Relaxed structures: amorphous Al76La15Si9 oxynitride with 26% N

A learned potential made each cell by melting and quenching, and DFT then relaxed it at 0 K.

A cell of the glass, with its volume free (Al33La6N15O44Si4), relaxed in r2SCAN+rVV10:
102
Lattice="10.616 0 0 0 10.616 0 0 0 10.616" pbc="T T T"
O 8.045 8.471 0.087
Al 0.743 0.505 0.168
O 4.285 4.497 0.284
O 8.515 2.582 0.448
Al 0.752 6.327 0.628
O 5.894 6.975 0.556
N 1.894 9.788 0.712
Al 3.686 10.613 0.961
O 9.909 5.407 1.05
La 8.369 0.227 1.243
Al 4.355 7.658 1.167
O 6.963 4.843 1.331
N 4.865 9.333 1.409
O 0.414 1.747 1.488
Al 3.61 4.557 1.903
La 8.25 7.007 2.064
O 1.189 7.152 2.091
O 9.842 9.189 2.14
O 3.789 6.32 2.237
O 6.195 1.064 2.519
Al 0.982 9.027 2.526
O 2.114 3.818 2.557
N 3.505 1.14 2.707
Al 1.773 1.904 2.7
La 9.58 3.547 2.657
O 7.31 9.12 2.839
Al 5.765 9.896 2.802
Al 6.409 4.541 2.952
N 4.768 3.725 3.122
Si 4.988 1.96 3.212
O 2.785 8.718 3.153
Al 2.536 7.006 3.295
O 1.265 0.143 3.447
O 7.564 3.451 3.67
O 9.063 1.255 3.792
O 6.606 6.069 3.791
Al 3.127 10.218 3.974
O 0.815 2.531 4.146
Al 1.618 4.263 4.316
O 10.609 5.008 4.267
O 0.504 8.319 4.274
O 4.947 10.062 4.371
Al 0.08 0.988 4.545
O 8.938 6.928 4.719
La 8.719 9.34 4.654
N 2.317 6.008 4.79
N 5.442 2.093 4.931
Al 7.762 2.137 4.852
Al 0.154 6.655 4.947
Al 4.487 3.63 5.072
Al 7.289 6.617 5.292
O 2.767 3.422 5.503
Al 5.671 0.468 5.683
O 2.591 9.811 5.657
O 7.452 0.591 5.785
Al 0.981 9.094 5.842
O 6.893 8.248 5.859
O 8.783 3.126 5.981
N 10.447 10.515 5.974
O 4.795 4.845 6.317
Al 3.334 6.105 6.331
O 0.515 7.515 6.563
O 4.369 7.504 6.794
O 7.237 5.784 6.886
Al 2.209 2.889 7.078
Al 5.689 8.638 7.053
Si 9.628 3.757 7.211
N 5.056 10.387 7.207
O 0.493 3.053 7.261
Al 3.208 10.226 7.266
O 2.702 1.268 7.485
Al 5.866 5.007 7.748
La 9.118 0.503 7.778
N 9.909 5.33 7.871
N 2.5 6.053 8
Al 8.474 6.466 8.028
Al 0.762 6.608 8.076
O 8.895 8.182 8.17
O 8.883 2.885 8.47
O 3.128 3.446 8.535
N 2.574 9.031 8.466
Al 3.769 7.487 8.554
O 4.871 5.877 8.945
N 5.784 8.627 8.935
O 6.407 3.899 9.104
Al 5.541 10.569 9.057
Al 3.116 1.778 9.188
O 7.07 0.902 9.286
Al 3.194 4.994 9.429
O 7.421 6.311 9.463
Al 7.501 2.597 9.61
Al 9.614 8.672 9.718
O 1.497 1.763 9.829
N 0.537 7.593 9.841
N 9.897 10.457 9.928
Si 6.743 7.752 9.964
Si 1.982 8.659 9.999
N 4.288 0.809 10.064
La 0.017 3.512 10.069
O 3.222 7.523 10.393
O 1.743 5.051 10.532
Al 5.959 5.162 10.474

A cell of the glass, with its volume free (Al33La7N16O44Si4), relaxed in r2SCAN+rVV10:
104
Lattice="10.804 0 0 0 10.804 0 0 0 10.804" pbc="T T T"
Al 9.103 3.348 0.034
O 2.715 9.7 0.126
O 5.265 10.149 0.062
Al 0.344 1.312 0.302
O 5.406 3.171 0.405
Al 2.613 7.935 0.508
Al 6.947 10.523 0.494
O 8.093 9.209 0.652
O 10.483 10.458 0.683
O 4.221 7.349 0.776
O 7.214 6.204 1.003
O 10.718 2.89 1.095
Al 3.941 10.248 1.218
O 0.788 5.697 1.288
Si 0.062 7.147 1.402
Al 5.706 6.973 1.541
O 8.058 3.458 1.594
O 1.421 0.88 1.745
O 4.016 1.123 1.727
Al 5.509 2.031 1.682
N 1.329 8.231 1.755
O 6.666 0.715 1.99
Al 0.844 4.15 1.984
Al 0.819 9.984 2.005
Al 7.064 4.84 2.131
N 2.673 3.7 2.289
Al 8.219 8.519 2.321
N 5.21 5.351 2.441
Al 2.614 1.844 2.586
N 9.713 7.345 2.72
O 6.47 8.161 2.66
O 3.723 9.589 2.836
Si 4.08 4.26 3.115
O 5.242 2.813 3.233
O 8.993 9.841 3.242
La 8.691 1.444 3.258
O 10.509 4.416 3.354
O 7.693 5.534 3.703
Al 9.471 5.859 3.748
N 0.824 9.882 3.883
Al 2.5 8.964 4.038
Al 10.201 8.645 4.186
La 5.147 0.015 4.294
N 2.521 1.511 4.37
O 3.157 7.361 4.364
La 5.469 6.979 4.591
Al 0.902 0.68 4.829
Al 5.644 3.286 4.941
N 4.076 4.29 4.876
N 7.462 3.21 5.017
O 7.38 0.457 5.052
N 10.264 2.024 5.104
Al 10.608 3.861 5.056
O 8.864 8.025 5.264
Al 2.707 2.998 5.423
Al 7.82 4.894 5.457
O 0.464 7.604 5.483
O 1.425 4.172 5.584
N 9.57 5.304 5.617
O 5.708 9.043 5.599
O 3.239 9.794 5.645
La 2.237 6.286 6.137
Al 7.432 1.814 6.163
O 5.564 2.051 6.287
O 6.584 5.7 6.417
Al 9.864 6.946 6.448
N 0.726 0.387 6.719
Al 2.577 0.239 6.807
Si 10.326 1.589 6.799
La 7.943 9.44 6.838
O 4.339 7.209 7.032
N 2.882 2.101 7.075
Al 4.519 9.034 7.053
N 8.697 1.343 7.437
Al 4.488 2.664 7.59
O 0.11 2.907 7.747
Al 5.352 5.882 7.687
O 8.893 7.483 7.827
O 4.484 4.369 7.929
O 0.407 6.136 7.969
O 5.952 9.612 8.059
N 3.463 10.198 8.23
Al 1.722 2.361 8.459
Al 0.305 4.499 8.719
O 5.02 1.773 8.967
O 9.06 10.113 9.03
Si 8.621 0.872 9.112
Al 5.124 10.739 9.123
O 0.675 9.081 9.176
O 1.893 3.927 9.27
O 5.721 6.168 9.347
Al 0.605 7.327 9.345
Al 2.021 10.173 9.37
La 8.092 6.167 9.616
O 1.49 1.091 9.689
O 7.659 3.664 9.655
N 7.153 0.883 9.926
Al 6.375 2.545 9.89
O 9.932 4.637 9.945
O 2.226 6.902 9.922
O 9.65 1.75 10.067
La 3.814 5.087 10.391
Al 9.783 9.242 10.377
N 10.104 7.443 10.678

A cell of the glass, with its volume free (Al33La6N15O44Si4), relaxed in r2SCAN+rVV10:
102
Lattice="10.7705 0 0 0 10.7705 0 0 0 10.7705" pbc="T T T"
Al 0.108 10.669 0.015
N 7.072 4.737 0.141
N 6.201 9.712 0.377
N 0.788 1.517 0.46
O 8.833 2.403 0.679
La 8.669 8.186 0.672
Al 7.17 2.932 0.834
Al 4.343 9.566 0.942
O 2.676 10.246 1.209
O 3.214 5.198 1.302
O 0.128 9.443 1.298
O 3.966 7.819 1.413
Al 1.691 8.653 1.446
Al 10.341 2.436 1.5
O 9.25 5.829 1.503
Si 7.577 5.465 1.602
Al 2.424 3.728 1.777
O 0.571 3.934 1.803
Al 1.828 0.891 1.975
O 3.137 2.09 2.025
N 6.963 6.951 1.988
Al 6.603 10.484 2.033
O 6.818 1.479 2.236
Al 10.693 5.465 2.434
Al 3.132 6.524 2.373
O 7.4 4.042 2.49
O 1.285 6.69 2.535
Al 5.464 7.731 2.536
O 8.129 9.614 2.478
O 0.104 1.487 2.942
N 5.172 9.633 2.877
O 2.235 8.809 3.189
Al 6.937 2.683 3.534
O 2.541 3.835 3.605
O 4.389 6.717 3.613
O 10.104 7.945 3.737
Al 3.571 2.346 3.771
Si 8.847 9.101 3.844
Al 3.652 9.679 3.881
O 2.756 0.557 3.964
O 5.242 2.937 3.992
O 10.092 5.222 4.129
Al 1.106 7.925 4.184
Al 9.815 1.298 4.37
O 7.937 8.031 4.707
N 9.236 10.411 4.711
N 8.357 2.488 4.755
Al 9.204 6.763 5.006
Al 9.089 4.126 5.201
O 1.969 6.711 5.204
Al 4.185 6.841 5.385
N 3.958 8.789 5.502
Al 2.108 1.061 5.605
Al 4.791 3.667 5.631
La 1.696 4.389 5.708
O 8.132 5.512 5.684
N 0.295 1.243 5.837
N 3.416 2.387 5.804
N 1.097 9.023 5.81
O 3.897 5.148 5.88
Al 10.432 10.178 6.05
La 6.502 9.201 6.249
O 5.753 6.888 6.26
Al 7.291 2.183 6.504
N 6.298 3.694 6.54
O 10.184 6.951 6.452
Si 2.679 9.236 6.493
O 10.197 3.848 6.579
Al 6.672 5.453 6.703
Al 1.123 7.238 6.755
N 6.117 0.79 6.918
N 2.85 0.065 6.99
Al 4.361 1.252 7.081
Al 10.307 2.195 7.24
O 9.386 9.883 7.388
O 8.635 1.97 7.712
O 1.391 5.778 7.729
O 2.491 8.133 7.784
O 0.924 2.12 8.415
O 7.213 5.626 8.387
Al 2.08 0.738 8.53
La 9.743 5.541 8.495
O 6.691 9.088 8.483
O 3.713 1.617 8.767
Al 10.096 9.315 8.817
La 7.271 0.523 9.23
N 1.054 10.121 9.238
O 4.862 4.426 9.29
O 9.849 7.685 9.37
Al 2.343 8.848 9.441
Si 6.173 5.396 9.65
La 2.73 5.683 9.722
Al 5.636 8.58 9.75
O 3.987 9.287 9.839
Al 4.407 2.812 9.9
O 0.457 4.473 9.863
O 5.418 6.841 9.852
Al 1.111 2.893 10.03
O 9.279 10.283 10.115
O 5.924 2.179 10.525
O 2.775 3.306 10.524
O 1.851 7.717 10.676

A cell of the glass, with its volume free (Al32La7N15O42Si3), relaxed in r2SCAN+rVV10:
99
Lattice="10.5307 0 0 0 10.5307 0 0 0 10.5307" pbc="T T T"
N 7.439 7.387 0.014
N 3.268 9.359 0.05
Si 3.61 0.48 0.238
O 4.544 6.576 0.299
O 9.261 1.057 0.599
O 0.532 2.699 0.573
Al 1.532 9.195 0.659
O 6.984 2.326 0.762
O 6.798 10.136 1.066
O 1.795 7.463 1.187
Al 5.847 1.109 1.4
O 9.594 7.054 1.378
O 1.043 0.107 1.575
O 4.071 3.595 1.724
O 0.676 4.868 1.666
La 8.954 3.304 1.84
Al 7.863 7.003 1.838
La 4.985 8.511 1.791
N 4.064 0.566 1.915
Al 0.581 6.53 2.195
La 2.061 2.599 2.332
La 9.048 9.986 2.424
O 7.467 5.46 2.597
N 7.243 8.261 2.932
La 4.969 4.771 3.446
O 4.456 7.026 3.354
O 5.893 1.294 3.483
O 8.417 1.479 3.482
Al 4.254 0.582 3.713
O 0.765 7.01 3.836
O 9.608 4.407 3.946
O 0.541 2.079 4.193
O 7.047 3.623 4.201
Al 8.094 5.119 4.249
Si 7.146 1.975 4.339
O 3.103 1.619 4.424
Al 7.677 8.067 4.674
O 9.072 9.137 4.678
O 4.049 9.593 4.677
N 1.919 4.476 4.837
Al 0.244 3.657 4.939
Al 4.711 7.71 4.945
Al 1.623 1.179 5.201
Al 1.596 6.312 5.177
O 4.628 3.497 5.469
N 8.08 6.416 5.585
N 1.379 9.987 5.558
O 5.152 6.091 5.709
O 6.226 8.501 5.653
N 3.026 7.549 5.879
Al 10.179 9.536 5.936
N 7.01 1.705 6.012
Si 2.849 9.275 5.952
Al 3.008 3.697 6.05
O 9.95 3.02 6.474
Al 5.784 2.965 6.642
O 9.334 0.347 6.745
O 0.589 6.034 6.712
O 2.064 2.157 6.848
Al 6.627 5.979 6.753
Al 9.45 6.71 6.928
Al 8.594 1.925 6.953
O 6.79 4.275 7.246
Al 3.893 6.459 7.184
La 6.158 10.208 7.229
O 3.08 4.871 7.432
N 10.012 8.428 7.407
N 3.546 9.971 7.42
O 4.692 2.137 7.777
Al 0.541 2.582 7.804
Al 3.201 1.181 8.072
O 5.479 6.573 8.053
Al 1.55 5.538 8.29
O 8.412 6.015 8.255
Al 9.647 10.095 8.461
O 8.11 2.559 8.632
O 10.483 1.255 8.72
O 0.658 4.035 8.656
N 2.639 7.301 8.66
Al 0.795 8.088 8.69
Al 7.843 4.342 8.864
Al 3.734 8.834 8.913
N 7.865 10.335 8.99
O 5.51 8.829 9.234
O 0.252 6.525 9.395
N 2.532 1.425 9.82
O 6.422 4.799 9.838
Al 5.981 6.525 9.767
N 0.371 9.478 9.8
Al 7.926 1.363 10.019
La 4.466 3.556 10.004
O 2.325 5.007 10.091
Al 9.109 6.481 10.069
Al 7.039 9.171 10.09
O 5.07 1.084 10.224
O 9.138 4.661 10.304
Al 0.518 0.975 10.45
Al 0.591 4.356 10.455
Al 2.818 6.65 10.475

A cell of the glass, with its volume free (Al31La6N15O41Si4), relaxed in r2SCAN+rVV10:
97
Lattice="10.6269 0 0 0 10.6269 0 0 0 10.6269" pbc="T T T"
N 9.374 0.148 0.016
N 3.871 0.291 0.107
O 4.015 5.581 0.299
Al 0.938 3.987 0.444
Al 6.209 3.206 0.572
Al 6.951 6.495 0.819
Al 9.232 1.873 0.93
O 5.942 7.874 0.858
O 6.724 4.764 1.145
O 0.302 2.503 1.241
N 10.256 7.536 1.157
Al 10.179 9.43 1.185
N 1.322 10.216 1.433
O 6.905 10.515 1.393
O 1.533 5.221 1.536
Al 4.23 0.87 1.817
O 5.554 2.128 1.807
Al 3.165 5.894 1.82
O 2.938 7.653 1.801
Al 1.331 1.303 2.199
Al 0.146 6.143 2.304
O 7.723 6.675 2.402
Al 6.972 1.282 2.507
O 2.929 1.787 2.608
O 8.612 2.072 2.623
Al 7.825 4.926 2.635
Al 2.453 9.126 2.601
O 9.317 9.695 2.71
N 9.61 4.744 2.866
O 4.08 9.973 2.94
La 7.04 8.735 3.02
N 3.555 5.092 3.434
Al 10.132 2.999 3.603
O 0.317 1.257 3.684
O 6.76 4.192 3.773
O 1.263 3.694 3.93
Al 10.465 10.178 3.922
O 1.3 9.106 3.987
N 6.377 0.723 4.063
N 0.857 6.348 4.063
Al 5.239 4.988 4.16
Si 2.053 5.152 4.258
O 5.66 6.724 4.328
Al 4.966 10.382 4.53
Al 9.92 5.257 4.701
La 3.008 2.561 5.082
Al 0.339 7.835 5.163
N 9.519 3.499 5.313
O 9.818 9.365 5.326
O 3.649 0.468 5.431
La 7.341 2.333 5.478
O 9.431 6.75 5.519
O 5.064 3.901 5.632
N 5.596 9.062 5.692
Si 5.374 7.392 5.781
O 2.344 4.925 5.875
O 3.823 7.175 6.285
O 7.662 0.261 6.533
O 1.236 8.089 6.668
O 6.161 6.296 6.794
Al 8.934 9.736 6.788
La 3.2 9.466 6.92
Al 10.261 3.155 6.982
O 1.332 2.463 7.073
Al 5.629 4.612 7.13
Al 3.008 5.902 7.146
Al 6.452 9.811 7.49
O 10.439 4.802 7.555
La 8.436 6.309 7.595
O 7.829 8.605 7.593
O 6.964 3.702 7.76
O 10.279 9.923 7.95
N 9.332 2.078 8.123
O 4.203 4.884 8.063
O 3.485 1.63 8.197
Al 0.664 8.469 8.298
O 4.975 9.104 8.336
Si 2.023 2.296 8.547
O 2.242 6.391 8.616
Al 7.645 2.336 8.733
Al 0.715 5.549 8.816
N 6.468 0.716 8.869
N 10.303 7.156 8.928
Al 10.106 0.704 8.991
O 2.014 9.187 9.224
O 1.208 1.111 9.404
Al 4.75 1.261 9.428
N 1.999 3.692 9.566
Al 3.738 4.369 9.698
O 4.936 3.053 9.978
O 8.112 6.497 10.154
La 4.114 8.04 10.208
Al 7.457 0.378 10.434
O 10.364 5.1 10.364
Si 9.724 6.72 10.426
Al 2.135 10.524 10.394
N 7.73 2.35 10.62

A cell of the glass, with its volume free (Al33La6N15O44Si4), relaxed in r2SCAN+rVV10:
102
Lattice="10.861 0 0 0 10.861 0 0 0 10.861" pbc="T T T"
Al 8.669 0.8 0.146
Al 0.848 2.094 0.183
N 7.183 7.003 0.321
N 7.281 1.97 0.384
Al 7.674 3.777 0.533
O 4.978 10.453 0.639
O 6.094 4.562 0.845
Al 8.834 6.641 0.751
O 1.852 0.477 0.951
Al 5.693 1.219 0.977
Al 5.583 6.355 0.997
N 4.082 2.362 1.054
Al 0.109 4.391 1.43
N 9.071 4.779 1.39
O 8.416 10.5 1.424
N 0.057 9.095 1.538
Al 4.717 3.923 1.711
O 3.889 5.475 1.662
O 0.925 5.971 1.934
Al 4.549 9.389 1.942
N 0.985 2.796 2.027
Si 1.373 10.112 2.035
Al 2.635 1.777 2.103
O 5.054 7.711 2.081
Al 9.153 9.234 2.396
Al 0.062 7.421 2.518
N 9.08 7.354 2.477
N 2.78 9.299 2.537
O 6.308 1.146 2.706
Al 7.96 0.608 2.979
O 9.133 1.864 3.012
Al 8.483 5.611 3.015
O 0.8 0.283 3.235
O 5.247 3.412 3.287
Al 10.79 2.029 3.397
O 6.737 5.783 3.373
O 3.479 1.095 3.485
O 5.201 9.943 3.512
La 2.989 6.718 3.555
Al 5.106 1.708 3.873
N 8.319 9.908 3.945
O 0.89 7.833 4.013
La 6.55 8.166 4.065
Al 3.57 9.948 4.183
Al 5.773 4.676 4.34
O 9.342 5.156 4.413
O 4.13 5.092 4.891
Al 1.079 0.428 5.022
O 4.005 8.267 4.993
N 0.466 2.132 5.18
O 5.431 1.895 5.524
Si 0.352 8.36 5.534
O 2.608 10.539 5.512
N 9.629 7.708 5.592
Al 9.086 9.533 5.571
Si 9.801 6.006 5.719
N 10.842 10.046 5.736
O 6.697 4.407 5.787
N 0.461 5.368 6.16
O 6.107 7.239 6.186
Al 0.752 3.537 6.283
Al 3.771 4.534 6.528
Al 6.219 2.876 6.679
Al 4.392 7.714 6.668
N 1.514 7.986 6.669
Al 6.97 5.839 6.822
O 8.703 5.707 6.953
Al 2.295 9.573 6.989
O 2.38 3.621 7.067
O 8.444 10.09 7.116
Al 1.711 6.302 7.225
N 3.614 6.178 7.402
O 7.449 2.19 7.627
O 5.023 3.877 7.601
O 3.897 9.121 7.689
La 10.383 0.802 7.864
O 0.138 3.125 7.997
O 1.625 10.737 8.13
O 6.403 5.932 8.473
Al 4.699 5.368 8.739
Si 8.192 9.723 8.678
Al 1.717 3.732 8.846
O 1.281 5.548 8.785
O 6.966 8.727 8.829
La 9.701 4.957 8.95
Al 7.019 2.075 9.316
O 9.679 9.387 9.346
O 7.955 0.325 9.406
O 5.2 1.703 9.51
O 7.94 3.773 9.64
Al 6.451 7.291 9.616
O 2.197 2.138 9.747
O 3.484 4.34 9.664
La 3.322 10.395 9.662
Al 3.885 2.674 10.112
O 4.738 6.725 10.152
O 1.727 8.6 10.205
O 10.275 1.279 10.475
O 10.219 6.962 10.543
Al 10.832 8.643 10.477
O 0.6 3.943 10.596
La 2.31 6.383 10.679
